Relaxed crystal structures

BaHfCl6 (P63/m), relaxed in r2SCAN+rVV10:
{"group": "P6_3/m", "cell": {"a": 6.515, "c": 12.962}, "sites": [["Ba", "2c", "1/3", "2/3", 0.25], ["Hf", "2b", 0, 0, 0], ["Cl", "12i", 0.328, 0.2825, 0.1086]]}

BaTeCl6 (P63/m), relaxed in r2SCAN+rVV10:
{"group": "P6_3/m", "cell": {"a": 6.584, "c": 13.185}, "sites": [["Ba", "2c", "1/3", "2/3", 0.25], ["Te", "2b", 0, 0, 0], ["Cl", "12i", 0.3376, 0.2905, 0.111]]}

BaHfBr6 (P63/m), relaxed in r2SCAN+rVV10:
{"group": "P6_3/m", "cell": {"a": 6.872, "c": 13.708}, "sites": [["Ba", "2c", "1/3", "2/3", 0.25], ["Hf", "2b", 0, 0, 0], ["Br", "12i", 0.3306, 0.2881, 0.1085]]}

BaSnCl6 (P63/m), relaxed in r2SCAN+rVV10:
{"group": "P6_3/m", "cell": {"a": 6.503, "c": 12.863}, "sites": [["Ba", "2c", "1/3", "2/3", 0.25], ["Sn", "2b", 0, 0, 0], ["Cl", "12i", 0.3311, 0.2774, 0.109]]}

BaGeCl6 (P63/m), relaxed in r2SCAN+rVV10:
{"group": "P6_3/m", "cell": {"a": 6.376, "c": 12.333}, "sites": [["Ba", "2c", "1/3", "2/3", 0.25], ["Ge", "2b", 0, 0, 0], ["Cl", "12i", 0.3246, 0.2554, 0.1066]]}

BaPtCl6 (P63/m), relaxed in r2SCAN+rVV10:
{"group": "P6_3/m", "cell": {"a": 6.373, "c": 12.334}, "sites": [["Ba", "2c", "1/3", "2/3", 0.25], ["Pt", "2b", 0, 0, 0], ["Cl", "12i", 0.3297, 0.2535, 0.1079]]}

BaHfBr6 (P-1), relaxed in r2SCAN+rVV10:
{"group": "P-1", "cell": {"a": 7.125, "b": 6.981, "c": 13.372, "alpha": 85.78, "beta": 107.72, "gamma": 123.01}, "sites": [["Ba", "2i", 0.3632, 0.6312, 0.2086], ["Hf", "1a", 0, 0, 0], ["Hf", "1b", 0, 0, 0.5], ["Br", "2i", 0.3641, 0.1491, 0.1676], ["Br", "2i", 0.7891, 0.0599, 0.1113], ["Br", "2i", 0.8306, 0.5804, 0.0497], ["Br", "2i", 0.2288, 0.3307, 0.3957], ["Br", "2i", 0.6311, 0.0134, 0.4063], ["Br", "2i", 0.8711, 0.6964, 0.3464]]}
